Relaxed point defects in SrIn2Se4 (Pnma)

Each is one defect in a periodic cell, named by the atoms that it adds and removes. Nearby atoms may have rearranged, and its site needn't be the most stable one. Unless it was free, the lattice is the bulk crystal's, which may come from another functional.

One interstitial In atom (In25Se48Sr12, charge +3), relaxed in r2SCAN+rVV10:
85
Lattice="0 -12.1785 0 -12.2341 0 0 0 0 -14.3954" pbc="T T T"
Se -4.638 -11.286 -13.983
Se -4.506 -7.102 -13.956
Se -4.631 -2.926 -13.969
Se -1.23 -11.303 -13.4
Se -1.227 -2.908 -13.4
Se -1.092 -7.103 -13.308
In -7.004 -7.103 -12.971
In -7.202 -11.174 -12.902
In -7.2 -3.033 -12.904
In -11.348 -9.01 -12.774
In -11.344 -5.205 -12.772
In -11.458 -1.019 -12.846
Se -9.781 -11.164 -12.025
Sr -3.199 -9.163 -11.963
Se -9.599 -7.109 -11.995
Sr -3.198 -5.046 -11.959
Se -9.779 -3.054 -12.024
Sr -3.344 -1.016 -11.477
Se -6.433 -9.158 -11.279
Se -6.434 -5.054 -11.279
Se -6.561 -1.016 -11.233
Se -0.384 -9.172 -10.392
Se -0.379 -5.035 -10.388
Se -0.388 -1.016 -10.317
Sr -9.284 -9.147 -9.573
Se -3.6 -7.104 -9.566
Sr -9.286 -5.062 -9.572
Sr -9.346 -1.016 -9.568
Se -3.607 -11.118 -9.379
Se -3.603 -3.092 -9.376
In -5.353 -9.093 -8.721
In -0.997 -7.101 -8.686
In -5.353 -5.112 -8.721
In -0.945 -11.171 -8.585
In -0.944 -3.033 -8.581
In -5.363 -1.014 -8.619
Se -7.226 -11.171 -8.287
Se -7.241 -7.101 -8.286
Se -7.227 -3.035 -8.285
Se -10.716 -7.104 -7.681
Se -10.679 -11.153 -7.616
Se -10.678 -3.052 -7.613
Se -1.497 -9.102 -6.817
Se -1.497 -5.106 -6.815
Se -1.482 -1.012 -6.752
Se -5.014 -9.111 -6.093
Se -5.012 -5.094 -6.092
Se -5.026 -1.014 -6.026
In -11.228 -9.084 -5.814
In -11.226 -5.123 -5.813
In -11.189 -1.013 -5.797
In -6.939 -11.14 -5.67
In -6.935 -3.066 -5.668
In -6.887 -7.101 -5.64
Sr -2.913 -11.106 -4.895
Se -8.629 -9.104 -4.861
Se -8.628 -5.098 -4.859
Sr -2.909 -3.095 -4.893
Sr -2.887 -7.103 -4.809
Se -8.615 -1.013 -4.824
Se -11.81 -11.121 -4.131
Se -11.816 -3.085 -4.131
Se -11.811 -7.102 -4.038
Se -5.723 -11.074 -3.164
Se -5.72 -3.118 -3.157
Se -5.694 -7.097 -3.096
Se -2.378 -1.007 -2.624
Sr -9.045 -11.127 -2.441
Sr -8.948 -7.105 -2.395
Sr -9.046 -3.079 -2.442
Se -2.48 -9.15 -2.345
Se -2.478 -5.048 -2.346
In -0.599 -11.04 -1.675
In -0.59 -3.17 -1.67
In -5.676 -1.004 -1.677
In -0.768 -7.102 -1.555
In -5.066 -9.097 -1.398
In -5.062 -5.101 -1.396
Se -11.148 -1.014 -1.114
Se -11.052 -9.107 -1.003
Se -11.047 -5.105 -1.002
Se -7.563 -9.17 -0.389
Se -7.56 -5.037 -0.389
Se -7.877 -1.017 -0.354
In -2.801 -1.018 -0.161

One interstitial In atom (In25Se48Sr12, charge +1), relaxed in r2SCAN+rVV10:
85
Lattice="0 -12.1785 0 -12.2341 0 0 0 0 -14.3954" pbc="T T T"
In -9.721 -3.049 -14.334
Se -4.65 -11.164 -13.98
Se -4.639 -7.103 -13.982
Se -4.463 -3.046 -13.991
Se -1.249 -11.093 -13.305
Se -1.252 -7.179 -13.301
Se -1.025 -3.044 -13.295
In -7.157 -11.148 -13.013
In -7.149 -7.124 -13.011
In -11.493 -9.138 -12.835
In -11.656 -5.286 -12.757
In -6.829 -3.044 -12.776
In -11.651 -0.814 -12.756
Se -9.747 -11.173 -12.035
Sr -3.307 -9.133 -11.953
Se -9.75 -7.103 -12.037
Sr -3.215 -5.091 -11.961
Sr -3.213 -0.997 -11.963
Se -9.685 -3.039 -11.764
Se -6.558 -9.138 -11.283
Se -6.46 -5.151 -11.238
Se -6.458 -0.939 -11.239
Se -0.399 -9.137 -10.335
Se -0.41 -5.093 -10.278
Se -0.404 -0.996 -10.271
Sr -9.342 -9.136 -9.592
Se -3.604 -11.149 -9.525
Se -3.609 -7.12 -9.526
Sr -9.298 -5.115 -9.529
Se -3.6 -3.043 -9.54
Sr -9.302 -0.973 -9.524
In -5.347 -9.135 -8.751
In -5.311 -5.089 -8.731
In -5.31 -0.995 -8.731
In -0.997 -11.13 -8.599
In -1.004 -7.138 -8.604
In -1.024 -3.044 -8.571
Se -7.223 -11.136 -8.28
Se -7.222 -7.131 -8.281
Se -7.214 -3.042 -8.325
Se -10.72 -11.15 -7.625
Se -10.727 -7.117 -7.639
Se -10.737 -3.044 -7.619
Se -1.53 -9.133 -6.761
Se -1.551 -5.085 -6.77
Se -1.549 -1.004 -6.77
Se -4.97 -9.132 -6.107
Se -5 -5.083 -6.111
Se -5.002 -1.007 -6.109
In -11.237 -9.132 -5.785
In -11.28 -5.089 -5.795
In -11.278 -1.005 -5.786
In -6.876 -7.151 -5.651
In -6.866 -3.045 -5.721
In -6.875 -11.112 -5.649
Se -8.632 -5.123 -4.987
Se -8.629 -0.962 -4.982
Se -8.636 -9.133 -4.85
Sr -2.924 -11.163 -4.794
Sr -2.924 -7.102 -4.792
Sr -2.924 -3.045 -4.81
Se -11.857 -11.154 -4.079
Se -11.847 -7.11 -4.085
Se -11.859 -3.046 -4.059
Se -5.74 -3.043 -3.16
Se -5.789 -11.171 -3.116
Se -5.797 -7.089 -3.116
Sr -8.887 -3.047 -2.836
Sr -9.056 -11.17 -2.431
Se -2.573 -9.129 -2.366
Sr -9.058 -7.098 -2.43
Se -2.542 -5.068 -2.375
Se -2.542 -1.015 -2.376
In -0.83 -11.104 -1.566
In -0.832 -7.162 -1.565
In -0.843 -3.038 -1.577
In -5.178 -9.132 -1.42
In -5.103 -5.065 -1.436
In -5.103 -1.023 -1.436
Se -11.137 -9.134 -1.063
Se -11.219 -5.189 -1.071
Se -11.215 -0.899 -1.072
Se -7.703 -9.135 -0.447
Se -7.632 -5.014 -0.409
Se -7.636 -1.086 -0.418

One interstitial In atom (In25Se48Sr12, charge +2, atomic moments summing to 0.6 μB), relaxed in r2SCAN+rVV10:
85
Lattice="0 -12.1785 0 -12.2341 0 0 0 0 -14.3954" pbc="T T T"
Se -4.63 -11.261 -13.985
Se -4.625 -2.943 -13.972
Se -4.541 -7.102 -13.948
Se -1.133 -11.182 -13.366
Se -1.13 -3.031 -13.363
Se -1.112 -7.104 -13.324
In -7.062 -7.104 -12.977
In -7.184 -11.167 -12.91
In -7.184 -3.042 -12.912
In -11.419 -9.074 -12.811
In -11.418 -5.142 -12.808
In -11.442 -1.018 -12.831
Se -9.752 -11.166 -12.012
Sr -3.197 -9.15 -11.959
Se -9.664 -7.111 -12.03
Sr -3.199 -5.058 -11.958
Se -9.752 -3.05 -12.011
Sr -3.326 -1.014 -11.519
Se -6.438 -9.146 -11.28
Se -6.443 -5.068 -11.28
Se -6.524 -1.016 -11.23
Se -0.395 -9.146 -10.347
Se -0.389 -5.066 -10.348
Se -0.375 -1.015 -10.317
Sr -9.301 -9.135 -9.598
Sr -9.302 -5.074 -9.598
Sr -9.328 -1.015 -9.573
Se -3.608 -7.103 -9.546
Se -3.609 -11.12 -9.393
Se -3.607 -3.09 -9.396
In -5.358 -9.095 -8.727
In -5.358 -5.11 -8.729
In -0.953 -11.157 -8.592
In -1.004 -7.105 -8.641
In -0.952 -3.049 -8.594
In -5.373 -1.014 -8.647
Se -7.234 -11.158 -8.283
Se -7.247 -7.1 -8.282
Se -7.235 -3.047 -8.283
Se -10.71 -7.103 -7.661
Se -10.683 -11.151 -7.623
Se -10.683 -3.056 -7.623
Se -1.502 -9.112 -6.78
Se -1.506 -5.096 -6.786
Se -1.488 -1.014 -6.763
Se -5.013 -9.109 -6.098
Se -5.011 -5.096 -6.097
Se -5.02 -1.015 -6.047
In -11.223 -9.089 -5.806
In -11.225 -5.116 -5.808
In -11.198 -1.014 -5.81
In -6.929 -11.145 -5.663
In -6.927 -3.064 -5.662
In -6.889 -7.101 -5.636
Sr -2.924 -11.116 -4.878
Se -8.624 -9.111 -4.862
Se -8.624 -5.093 -4.859
Sr -2.916 -3.086 -4.876
Sr -2.89 -7.102 -4.798
Se -8.621 -1.014 -4.839
Se -11.804 -11.128 -4.133
Se -11.82 -7.099 -4.05
Se -11.811 -3.077 -4.133
Se -5.738 -11.094 -3.153
Se -5.734 -3.101 -3.151
Se -5.693 -7.096 -3.101
Se -2.391 -1.007 -2.623
Sr -9.038 -11.136 -2.441
Sr -8.948 -7.106 -2.411
Sr -9.038 -3.071 -2.439
Se -2.488 -9.146 -2.349
Se -2.485 -5.051 -2.35
In -0.595 -11.022 -1.669
In -0.588 -3.184 -1.664
In -0.762 -7.102 -1.561
In -5.612 -1.006 -1.606
In -5.082 -9.102 -1.393
In -5.073 -5.094 -1.391
Se -11.033 -9.09 -1.055
Se -11.159 -1.015 -1.104
Se -11.031 -5.12 -1.05
Se -7.588 -9.163 -0.402
Se -7.579 -5.044 -0.405
Se -7.867 -1.015 -0.35
In -2.715 -1.017 -0.123

Se in place of one Sr atom (In24Se49Sr11, charge +2), loosely relaxed in r2SCAN+rVV10:
84
Lattice="0 -12.1785 0 -12.2341 0 0 0 0 -14.3954" pbc="T T T"
Se -4.567 -11.164 -13.948
Se -4.585 -7.058 -13.941
Se -4.582 -3.095 -13.943
Se -1.104 -11.169 -13.376
Se -1.11 -7.103 -13.303
Se -1.108 -3.051 -13.302
In -7.121 -11.173 -13.027
In -7.098 -7.087 -12.972
In -7.092 -3.077 -12.968
In -11.447 -9.148 -12.859
In -11.445 -1.006 -12.855
In -11.444 -5.077 -12.836
Se -9.695 -11.171 -12.086
Se -9.685 -7.11 -12.066
Se -9.681 -3.053 -12.067
Sr -3.13 -9.13 -12.029
Sr -3.15 -5.074 -11.953
Sr -3.131 -1.023 -12.023
Se -6.516 -9.135 -11.308
Se -6.507 -1.029 -11.31
Se -6.502 -5.083 -11.167
Se -0.326 -9.155 -10.339
Se -0.324 -5.082 -10.306
Se -0.323 -1.003 -10.342
Se -3.537 -11.158 -9.611
Sr -9.333 -9.14 -9.622
Sr -9.306 -5.08 -9.593
Sr -9.326 -1.021 -9.624
Se -3.567 -7.113 -9.545
Se -3.564 -3.032 -9.54
In -5.254 -9.176 -8.916
In -5.247 -0.955 -8.9
In -5.263 -5.064 -8.704
In -0.912 -11.169 -8.6
In -0.945 -7.148 -8.604
In -0.931 -3.013 -8.61
Se -7.201 -11.16 -8.411
Se -7.094 -7.26 -8.103
Se -7.078 -2.886 -8.102
Se -10.64 -11.175 -7.582
Se -10.662 -7.11 -7.589
Se -10.649 -3.058 -7.585
Se -1.548 -9.172 -6.819
Se -1.572 -5.079 -6.818
Se -1.543 -1.006 -6.834
Se -4.982 -9.296 -6.139
Se -4.99 -5.077 -6.065
Se -4.964 -0.771 -6.124
In -7.287 -11.186 -5.808
In -11.312 -9.154 -5.762
In -11.352 -5.085 -5.797
In -11.317 -1.023 -5.761
In -7.017 -6.979 -5.489
In -7.018 -3.195 -5.488
Se -3.868 -11.096 -4.91
Se -8.654 -9.119 -4.808
Sr -2.87 -7.151 -4.815
Se -8.744 -5.083 -4.751
Sr -2.877 -2.989 -4.815
Se -8.656 -1.053 -4.804
Se -11.788 -11.173 -4.055
Se -11.869 -7.109 -4.064
Se -11.867 -3.06 -4.063
Se -5.596 -11.157 -3.23
Se -5.709 -7.141 -3.151
Se -5.702 -3.004 -3.159
Sr -9.173 -11.167 -2.36
Se -2.53 -9.144 -2.403
Se -2.526 -5.077 -2.38
Se -2.513 -1.005 -2.403
Sr -9.075 -7.117 -2.312
Sr -9.078 -3.04 -2.308
In -0.823 -11.166 -1.644
In -0.808 -7.1 -1.547
In -5.106 -5.077 -1.473
In -0.811 -3.05 -1.545
In -4.989 -9.087 -1.318
In -4.967 -1.069 -1.317
Se -11.133 -9.117 -1.089
Se -11.133 -5.077 -1.078
Se -11.129 -1.039 -1.082
Se -7.558 -9.188 -0.527
Se -7.543 -0.959 -0.539
Se -7.603 -5.076 -0.43

Se in place of one Sr atom (In24Se49Sr11, charge +4), loosely relaxed in r2SCAN+rVV10:
84
Lattice="0 -12.1785 0 -12.2341 0 0 0 0 -14.3954" pbc="T T T"
Se -4.602 -11.146 -14.044
Se -4.603 -7.144 -14.011
Se -4.605 -3.105 -13.935
Se -1.114 -11.163 -13.363
Se -1.1 -7.116 -13.333
Se -1.102 -3.073 -13.268
In -7.127 -11.179 -13.015
In -7.106 -7.108 -12.977
In -11.443 -9.159 -12.886
In -7.112 -3.074 -12.942
In -11.419 -5.081 -12.809
In -11.448 -1.027 -12.821
Se -9.724 -11.18 -12.066
Sr -3.155 -9.146 -12.069
Se -9.71 -7.136 -12.059
Sr -3.165 -1.036 -12.066
Sr -3.179 -5.128 -12.018
Se -9.685 -3.056 -12.025
Se -6.567 -9.161 -11.278
Se -6.523 -1.014 -11.286
Se -6.527 -5.13 -11.189
Se -0.347 -9.133 -10.301
Se -0.317 -5.119 -10.308
Se -0.367 -1.015 -10.331
Se -3.564 -11.181 -9.694
Sr -9.351 -9.179 -9.578
Se -3.595 -7.149 -9.563
Sr -9.323 -5.086 -9.554
Se -3.622 -3.113 -9.645
Sr -9.324 -1.028 -9.6
In -5.261 -9.246 -8.931
In -5.252 -1.07 -8.873
In -1.002 -11.145 -8.678
In -5.319 -5.137 -8.737
In -1.07 -3.084 -8.733
In -1.016 -7.124 -8.617
Se -7.095 -11.259 -8.187
Se -7.121 -7.314 -8.079
Se -7.151 -2.971 -8.149
Se -10.757 -7.155 -7.554
Se -10.822 -2.966 -7.564
Se -10.752 -11.233 -7.543
Se -1.767 -1.021 -6.898
Se -1.604 -5.067 -6.839
Se -1.641 -9.249 -6.709
Se -4.055 -0.754 -6.404
Se -4.945 -9.099 -6.142
Se -4.984 -5.06 -6.098
In -11.385 -5.064 -5.802
In -11.364 -9.192 -5.736
In -7.163 -10.91 -5.623
In -10.97 -1.038 -5.63
In -7.026 -6.921 -5.484
In -6.959 -3.239 -5.55
Se -8.729 -9.039 -4.755
Sr -2.865 -7.028 -4.797
Se -8.768 -5.034 -4.782
Se -8.43 -0.997 -4.768
Se -3.493 -10.524 -4.732
Sr -2.818 -3.054 -4.707
Se -11.852 -11.241 -4.077
Se -11.913 -7.093 -4.069
Se -11.863 -3.028 -4.059
Se -5.543 -11.247 -3.445
Se -5.723 -7.125 -3.161
Se -5.665 -3.028 -3.188
Se -2.677 -9.291 -2.611
Sr -9.197 -11.148 -2.343
Sr -9.085 -7.08 -2.302
Se -2.515 -5.095 -2.305
Sr -9.008 -3.02 -2.331
Se -2.51 -1.037 -2.349
In -0.789 -11.269 -1.605
In -0.645 -6.91 -1.534
In -0.811 -3.009 -1.492
In -5.194 -9.15 -1.415
In -5.132 -5.091 -1.426
In -4.999 -1.112 -1.331
Se -11.233 -9.109 -1.149
Se -11.098 -1.044 -1.052
Se -11.068 -4.996 -1.048
Se -7.684 -9.178 -0.483
Se -7.552 -0.958 -0.527
Se -7.617 -5.073 -0.418

Se in place of one Sr atom (In24Se49Sr11, charge -2), loosely relaxed in r2SCAN+rVV10:
84
Lattice="0 -12.1785 0 -12.2341 0 0 0 0 -14.3954" pbc="T T T"
Se -4.601 -11.176 -13.953
Se -4.568 -3.037 -13.974
Se -4.602 -7.077 -13.907
Se -1.107 -11.186 -13.355
Se -1.116 -3.066 -13.318
Se -1.082 -7.036 -13.223
In -7.101 -11.183 -12.98
In -7.123 -7.072 -12.967
In -7.082 -3.04 -13.002
In -11.422 -5.057 -12.859
In -11.456 -1.007 -12.867
In -11.472 -9.153 -12.84
Se -9.702 -3.05 -12.067
Se -9.707 -11.176 -12.038
Sr -3.179 -9.144 -12.029
Se -9.722 -7.108 -12.03
Sr -3.22 -5.052 -11.981
Sr -3.19 -1.017 -11.983
Se -6.495 -9.137 -11.282
Se -6.516 -5.052 -11.283
Se -6.502 -1.019 -11.269
Se -0.346 -1.073 -10.358
Se -0.392 -9.151 -10.311
Se -0.387 -5.001 -10.317
Se -3.607 -11.167 -9.569
Sr -9.332 -9.161 -9.599
Se -3.624 -7.104 -9.577
Sr -9.375 -5.068 -9.616
Sr -9.325 -1.051 -9.606
Se -3.616 -3.055 -9.549
In -5.411 -9.15 -8.799
In -0.958 -11.28 -8.665
In -1.033 -6.998 -8.721
In -5.379 -5.054 -8.748
In -5.341 -1.013 -8.743
In -0.993 -3.056 -8.508
Se -7.355 -7.028 -8.399
Se -7.251 -11.178 -8.266
Se -7.273 -3.045 -8.328
Se -10.67 -11.253 -7.652
Se -10.815 -7.197 -7.634
Se -10.681 -3.125 -7.58
Se -1.471 -9.36 -6.771
Se -1.523 -1.094 -6.819
Se -1.581 -5.177 -6.726
Se -5.152 -8.932 -6.209
Se -5.028 -5.066 -6.124
Se -4.998 -1.029 -6.123
In -11.289 -5.163 -5.754
In -11.265 -1.062 -5.765
In -11.189 -9.26 -5.719
In -6.987 -7.062 -5.748
In -6.864 -2.984 -5.691
In -6.755 -11.143 -5.615
Se -2.622 -10.555 -5.172
Se -8.664 -5.085 -4.862
Se -8.613 -1.022 -4.857
Se -8.633 -9.143 -4.846
Sr -2.938 -2.994 -4.794
Sr -2.908 -7.436 -4.66
Se -11.899 -7.186 -4.052
Se -11.882 -3.098 -4.068
Se -11.602 -11.237 -3.966
Se -5.81 -11.126 -3.072
Se -5.753 -7.103 -3.114
Se -5.746 -3.059 -3.118
Sr -8.956 -11.166 -2.361
Sr -9.035 -7.114 -2.423
Se -2.516 -5.08 -2.367
Sr -9.031 -3.037 -2.437
Se -2.512 -1.002 -2.382
Se -2.492 -9.03 -1.979
In -0.833 -11.14 -1.678
In -0.841 -2.989 -1.561
In -0.76 -7.059 -1.475
In -5.079 -1.004 -1.466
In -5.143 -9.103 -1.405
In -5.097 -5.1 -1.429
Se -11.094 -9.119 -1.058
Se -11.108 -5.067 -1.095
Se -11.099 -1.032 -1.083
Se -7.64 -9.108 -0.383
Se -7.635 -5.065 -0.443
Se -7.609 -1.041 -0.428

Se in place of one Sr atom (In24Se49Sr11, charge +1, atomic moments summing to 0.7 μB), relaxed in r2SCAN+rVV10:
84
Lattice="0 -12.1785 0 -12.2341 0 0 0 0 -14.3954" pbc="T T T"
Se -4.572 -11.165 -13.972
Se -4.585 -7.086 -13.957
Se -4.572 -3.082 -13.941
Se -1.1 -11.17 -13.344
Se -1.092 -7.099 -13.277
Se -1.103 -3.066 -13.292
In -7.116 -11.192 -13.029
In -7.113 -7.087 -13.007
In -7.081 -3.079 -12.971
In -11.446 -9.169 -12.834
In -11.44 -5.082 -12.81
In -11.447 -1.023 -12.834
Se -9.697 -11.188 -12.065
Se -9.699 -7.132 -12.054
Se -9.676 -3.065 -12.067
Sr -3.141 -9.154 -12.027
Sr -3.168 -5.096 -11.96
Sr -3.161 -1.039 -11.996
Se -6.532 -9.144 -11.33
Se -6.499 -1.039 -11.311
Se -6.498 -5.126 -11.233
Se -0.365 -9.164 -10.299
Se -0.347 -5.083 -10.285
Se -0.335 -1.019 -10.339
Se -3.577 -11.224 -9.593
Sr -9.344 -9.168 -9.605
Se -3.59 -7.153 -9.559
Sr -9.325 -5.113 -9.594
Se -3.591 -3.088 -9.557
Sr -9.333 -1.055 -9.613
In -5.296 -9.255 -8.958
In -5.337 -1.101 -8.797
In -5.305 -5.129 -8.728
In -0.979 -11.196 -8.588
In -0.991 -7.13 -8.586
In -0.971 -3.019 -8.588
Se -7.244 -11.195 -8.371
Se -7.238 -3.114 -8.294
Se -7.124 -7.277 -8.152
Se -10.696 -11.186 -7.594
Se -10.708 -7.149 -7.576
Se -10.687 -3.074 -7.59
Se -1.561 -5.093 -6.774
Se -1.571 -1.034 -6.834
Se -1.572 -9.196 -6.748
Se -5.025 -9.157 -6.21
Se -5.067 -0.982 -6.166
Se -4.995 -5.076 -6.087
In -11.309 -5.084 -5.776
In -11.338 -1.032 -5.777
In -7.095 -11.245 -5.748
In -11.272 -9.181 -5.741
In -6.89 -3.01 -5.654
In -7.011 -6.933 -5.529
Se -3.613 -10.484 -4.843
Se -8.603 -9.13 -4.835
Sr -2.872 -7.127 -4.757
Se -8.689 -5.011 -4.805
Sr -2.926 -2.936 -4.806
Se -8.669 -1.031 -4.829
Se -11.858 -7.118 -4.059
Se -11.864 -3.051 -4.053
Se -11.798 -11.18 -4.041
Se -5.466 -11.082 -3.304
Se -5.701 -7.126 -3.15
Se -5.726 -3.024 -3.133
Sr -9.138 -11.148 -2.392
Sr -9.058 -7.096 -2.375
Se -2.509 -5.048 -2.361
Sr -9.028 -3.023 -2.369
Se -2.467 -0.998 -2.368
Se -2.478 -9.071 -2.213
In -0.779 -11.163 -1.607
In -0.743 -7.022 -1.515
In -5.098 -5.072 -1.456
In -0.8 -3.006 -1.534
In -4.951 -1.073 -1.376
In -5.072 -9.103 -1.349
Se -11.113 -9.106 -1.07
Se -11.102 -5.057 -1.059
Se -11.085 -1.028 -1.057
Se -7.523 -0.941 -0.562
Se -7.608 -9.162 -0.499
Se -7.614 -5.073 -0.448

Se in place of one Sr atom (In24Se49Sr11, charge +3, atomic moments summing to 0.7 μB), relaxed in r2SCAN+rVV10:
84
Lattice="0 -12.1785 0 -12.2341 0 0 0 0 -14.3954" pbc="T T T"
Se -4.595 -11.16 -14.015
Se -4.615 -7.108 -13.972
Se -4.603 -3.088 -13.962
Se -1.086 -11.18 -13.323
Se -1.079 -7.111 -13.262
Se -1.093 -3.07 -13.261
In -7.134 -11.181 -13.051
In -7.116 -7.096 -12.984
In -7.104 -3.072 -12.966
In -11.426 -9.166 -12.848
In -11.413 -5.088 -12.831
In -11.441 -1.03 -12.824
Sr -3.134 -9.146 -12.084
Sr -3.157 -1.043 -12.073
Se -9.71 -11.193 -12.046
Se -9.699 -7.13 -12.039
Sr -3.171 -5.122 -12.035
Se -9.687 -3.068 -12.041
Se -6.594 -9.171 -11.296
Se -6.548 -1.017 -11.291
Se -6.547 -5.113 -11.209
Se -0.333 -9.142 -10.288
Se -0.312 -5.088 -10.292
Se -0.373 -1.036 -10.317
Se -3.586 -11.188 -9.72
Se -3.629 -3.144 -9.68
Sr -9.351 -9.187 -9.555
Se -3.607 -7.154 -9.602
Sr -9.34 -1.049 -9.59
Sr -9.329 -5.097 -9.546
In -5.299 -9.256 -8.98
In -5.285 -1.117 -8.91
In -5.327 -5.154 -8.755
In -1.038 -11.167 -8.694
In -1.099 -3.079 -8.68
In -1.028 -7.097 -8.638
Se -7.135 -11.283 -8.184
Se -7.18 -3.019 -8.161
Se -7.163 -7.273 -8.131
Se -10.772 -7.158 -7.555
Se -10.791 -11.253 -7.543
Se -10.831 -2.976 -7.548
Se -1.849 -1.032 -6.886
Se -1.633 -9.22 -6.769
Se -1.623 -5.094 -6.803
Se -4.167 -0.923 -6.481
Se -4.989 -9.044 -6.261
Se -4.984 -5.091 -6.106
In -11.391 -5.081 -5.785
In -11.361 -9.185 -5.721
In -7.108 -10.924 -5.605
In -6.94 -3.254 -5.559
In -10.949 -1.033 -5.619
In -7.027 -6.924 -5.514
Se -3.475 -10.337 -4.967
Se -8.706 -9.044 -4.777
Se -8.766 -5.039 -4.781
Se -8.405 -0.999 -4.764
Sr -2.872 -7.106 -4.707
Sr -2.837 -3.066 -4.676
Se -11.834 -11.226 -4.062
Se -11.872 -3.021 -4.062
Se -11.906 -7.11 -4.049
Se -5.423 -11.122 -3.465
Se -5.726 -7.125 -3.159
Se -5.687 -3.014 -3.191
Sr -9.157 -11.148 -2.346
Sr -9.088 -7.087 -2.309
Se -2.51 -5.076 -2.29
Sr -9.045 -3.032 -2.326
Se -2.485 -1.012 -2.344
Se -2.495 -9.105 -2.21
In -0.796 -11.193 -1.579
In -0.764 -7.063 -1.492
In -0.809 -3.005 -1.486
In -5.105 -9.124 -1.4
In -5.12 -5.084 -1.447
In -4.978 -1.066 -1.371
Se -11.135 -9.126 -1.084
Se -11.127 -5.051 -1.076
Se -11.096 -1.03 -1.056
Se -7.622 -9.169 -0.502
Se -7.54 -0.963 -0.55
Se -7.62 -5.065 -0.436

Se in place of one Sr atom (In24Se49Sr11, charge -1, atomic moments summing to 0.7 μB), relaxed in r2SCAN+rVV10:
84
Lattice="0 -12.1785 0 -12.2341 0 0 0 0 -14.3954" pbc="T T T"
Se -4.6 -11.178 -13.953
Se -4.574 -3.043 -13.968
Se -4.601 -7.088 -13.932
Se -1.106 -11.18 -13.34
Se -1.104 -3.062 -13.314
Se -1.081 -7.053 -13.22
In -7.105 -11.191 -12.983
In -7.117 -7.083 -12.973
In -7.086 -3.051 -12.99
In -11.409 -5.066 -12.87
In -11.443 -1.011 -12.873
In -11.458 -9.158 -12.837
Se -9.695 -3.06 -12.059
Se -9.704 -11.182 -12.035
Sr -3.18 -9.149 -12.026
Se -9.714 -7.116 -12.028
Sr -3.215 -5.06 -11.99
Sr -3.187 -1.023 -11.991
Se -6.498 -9.144 -11.278
Se -6.51 -5.075 -11.263
Se -6.501 -1.031 -11.261
Se -0.337 -1.069 -10.355
Se -0.383 -9.146 -10.312
Se -0.361 -4.973 -10.333
Se -3.596 -11.184 -9.561
Sr -9.318 -9.169 -9.598
Se -3.612 -7.114 -9.578
Sr -9.342 -5.094 -9.594
Sr -9.322 -1.054 -9.594
Se -3.605 -3.065 -9.548
In -5.381 -9.187 -8.814
In -1.016 -6.97 -8.769
In -0.949 -11.273 -8.675
In -5.355 -5.077 -8.743
In -5.343 -1.041 -8.748
In -0.999 -3.035 -8.516
Se -7.243 -11.195 -8.26
Se -7.288 -7.1 -8.304
Se -7.265 -3.083 -8.309
Se -10.679 -11.213 -7.628
Se -10.817 -7.206 -7.624
Se -10.691 -3.113 -7.587
Se -1.485 -9.291 -6.816
Se -1.522 -1.062 -6.814
Se -1.572 -5.155 -6.75
Se -5.069 -9.045 -6.194
Se -5 -5.084 -6.112
Se -5.012 -1.056 -6.126
In -11.294 -5.142 -5.759
In -11.268 -1.052 -5.77
In -11.162 -9.223 -5.7
In -6.939 -7.03 -5.654
In -6.872 -3.008 -5.671
In -6.814 -11.21 -5.611
Se -2.828 -10.465 -5.325
Se -8.666 -5.075 -4.852
Se -8.59 -9.132 -4.842
Sr -2.926 -2.97 -4.78
Se -8.636 -1.031 -4.846
Sr -2.905 -7.296 -4.679
Se -11.893 -7.171 -4.062
Se -11.884 -3.081 -4.069
Se -11.715 -11.206 -4.016
Se -5.793 -11.138 -3.096
Se -5.749 -7.107 -3.114
Se -5.75 -3.055 -3.117
Sr -8.989 -11.166 -2.38
Sr -9.044 -7.112 -2.4
Se -2.523 -5.067 -2.355
Sr -9.04 -3.041 -2.413
Se -2.515 -0.991 -2.366
Se -2.499 -9.031 -2.068
In -0.845 -11.127 -1.64
In -0.843 -2.981 -1.556
In -0.789 -7.069 -1.466
In -5.088 -1.003 -1.459
In -5.132 -9.128 -1.402
In -5.107 -5.084 -1.418
Se -11.109 -9.123 -1.063
Se -11.122 -5.077 -1.104
Se -11.111 -1.012 -1.096
Se -7.637 -9.118 -0.392
Se -7.64 -5.073 -0.434
Se -7.615 -1.035 -0.425
